Relaxed structures: Cmcm V2B3(010) on P63/mmc Os(10-10)

4 cells of V2B3(010) on 3 of Os(10-10), with [101] along [0001]; the film is strained by +2.0% and −3.5% in the plane and +0.4% along its normal. The learned potential PET-MAD placed the film on the substrate, for up to three pairs of terminations. DFT then relaxed up to 6 Å on each side of the interface, with the rest of the substrate held and the rest of the film rigid, and the same atoms of each slab alone.

The interface (48 B, 30 Os and 32 V atoms), relaxed in r2SCAN+rVV10:
110
Lattice="0 4.3148 0 -8.1854 0 0 0 0 43.2" pbc="T T F"
Os -8.181 3.238 7.282
Os -5.453 3.238 7.282
Os -2.724 3.238 7.282
Os -6.818 1.079 7.944
Os -4.09 1.079 7.944
Os -1.361 1.079 7.944
Os -6.82 3.235 9.504
Os -4.091 3.235 9.504
Os -1.363 3.235 9.504
Os -5.456 1.079 10.289
Os -2.728 1.079 10.289
Os 0.001 1.079 10.289
Os -5.457 3.236 11.892
Os -2.728 3.236 11.892
Os 0 3.236 11.892
Os -6.821 1.079 12.692
Os -4.11 1.079 12.669
Os -1.347 1.079 12.669
Os -4.111 3.237 14.232
Os -1.345 3.236 14.233
Os -6.821 3.237 14.326
Os -2.728 1.08 14.918
Os -8.183 1.082 15.081
Os -5.458 1.078 15.08
Os -2.728 3.237 16.531
Os -8.169 3.242 16.642
Os -5.472 3.234 16.642
Os -4.017 1.071 17.302
Os -1.439 1.088 17.302
Os -6.82 1.082 17.558
V -2.723 3.25 19.149
V -6.818 3.248 19.244
V -4.802 1.114 19.419
V -0.649 1.075 19.419
B -6.818 1.092 19.966
B -2.725 1.093 20.01
B -0.679 3.244 20.058
B -4.771 3.257 20.058
B -7.812 2.187 20.933
B -3.719 2.196 20.919
B -5.823 4.313 20.933
B -1.73 4.305 20.92
V -7.845 0.017 21.812
V -3.755 0.034 21.805
V -5.791 2.17 21.812
V -1.696 2.154 21.805
B -5.8 0.016 22.671
B -1.707 0.009 22.669
B -7.835 2.171 22.671
B -3.743 2.178 22.669
B -6.818 1.093 23.54
B -2.725 1.093 23.537
B -0.679 3.249 23.533
B -4.771 3.253 23.533
V -4.771 1.093 24.4
V -0.678 1.093 24.4
V -6.817 3.251 24.4
V -2.725 3.251 24.4
B -6.818 1.094 25.265
B -2.725 1.094 25.265
B -4.772 3.251 25.265
B -0.679 3.251 25.265
B -5.794 0.015 26.203
B -1.702 0.015 26.203
B -7.841 2.172 26.203
B -3.748 2.172 26.203
V -7.841 0.015 26.884
V -3.748 0.015 26.884
V -5.795 2.172 26.884
V -1.702 2.172 26.884
V -5.796 0.014 28.521
V -1.703 0.014 28.521
V -7.842 2.171 28.521
V -3.749 2.171 28.521
B -7.842 0.013 29.203
B -3.749 0.013 29.203
B -5.796 2.17 29.203
B -1.703 2.17 29.203
B -4.771 1.093 30.141
B -0.678 1.093 30.141
B -6.817 3.251 30.141
B -2.725 3.251 30.141
V -6.818 1.093 31.006
V -2.725 1.093 31.006
V -4.771 3.251 31.006
V -0.679 3.251 31.006
B -4.772 1.093 31.872
B -0.679 1.093 31.872
B -6.818 3.251 31.872
B -2.726 3.251 31.872
B -7.841 0.015 32.729
B -3.749 0.015 32.729
B -5.795 2.172 32.729
B -1.702 2.172 32.729
V -5.795 0.015 33.559
V -1.702 0.015 33.559
V -7.841 2.172 33.559
V -3.748 2.172 33.559
B -7.842 0.014 34.466
B -3.749 0.014 34.466
B -5.795 2.171 34.466
B -1.703 2.171 34.466
B -4.773 1.089 35.426
B -0.68 1.089 35.426
B -6.819 3.247 35.426
B -2.726 3.247 35.426
V -6.819 1.092 35.963
V -2.727 1.092 35.963
V -4.773 3.25 35.963
V -0.68 3.25 35.963

The strained slab of Cmcm V2B3(010) alone (48 B and 32 V atoms), relaxed in r2SCAN+rVV10:
80
Lattice="0 4.3148 0 -8.1854 0 0 0 0 30.24" pbc="T T F"
V -4.769 1.097 6.799
V -0.677 1.097 6.799
V -6.816 3.255 6.799
V -2.723 3.255 6.799
B -6.816 1.097 7.4
B -2.723 1.097 7.4
B -4.769 3.255 7.399
B -0.677 3.255 7.399
B -5.792 0.018 8.331
B -1.7 0.018 8.331
B -7.839 2.176 8.331
B -3.746 2.176 8.331
V -7.839 0.018 9.222
V -3.746 0.018 9.222
V -5.792 2.176 9.222
V -1.7 2.176 9.222
B -5.792 0.018 10.08
B -1.7 0.018 10.08
B -7.839 2.176 10.08
B -3.746 2.176 10.08
B -6.816 1.097 10.947
B -2.723 1.097 10.947
B -4.769 3.254 10.947
B -0.677 3.254 10.947
V -4.769 1.097 11.814
V -0.677 1.097 11.814
V -6.816 3.254 11.814
V -2.723 3.254 11.814
B -6.816 1.097 12.679
B -2.723 1.097 12.679
B -4.77 3.255 12.679
B -0.677 3.255 12.679
B -5.792 0.018 13.617
B -1.7 0.018 13.617
B -7.839 2.176 13.617
B -3.746 2.176 13.617
V -7.839 0.018 14.298
V -3.746 0.018 14.298
V -5.793 2.176 14.298
V -1.7 2.176 14.298
V -5.794 0.017 15.936
V -1.701 0.017 15.936
V -7.84 2.175 15.936
V -3.747 2.175 15.936
B -7.84 0.017 16.617
B -3.747 0.017 16.617
B -5.794 2.174 16.617
B -1.701 2.174 16.617
B -4.769 1.097 17.555
B -0.676 1.097 17.555
B -6.815 3.254 17.555
B -2.723 3.254 17.555
V -6.816 1.097 18.42
V -2.723 1.097 18.42
V -4.769 3.254 18.42
V -0.677 3.254 18.42
B -4.77 1.097 19.286
B -0.677 1.097 19.286
B -6.816 3.254 19.286
B -2.724 3.254 19.286
B -7.839 0.018 20.143
B -3.747 0.018 20.143
B -5.793 2.176 20.143
B -1.7 2.176 20.143
V -5.793 0.019 20.973
V -1.7 0.019 20.973
V -7.839 2.176 20.973
V -3.746 2.176 20.973
B -7.84 0.018 21.88
B -3.747 0.018 21.88
B -5.793 2.175 21.88
B -1.701 2.175 21.88
B -4.771 1.093 22.84
B -0.678 1.093 22.84
B -6.817 3.25 22.84
B -2.724 3.25 22.84
V -6.817 1.096 23.377
V -2.725 1.096 23.377
V -4.771 3.253 23.377
V -0.678 3.253 23.377
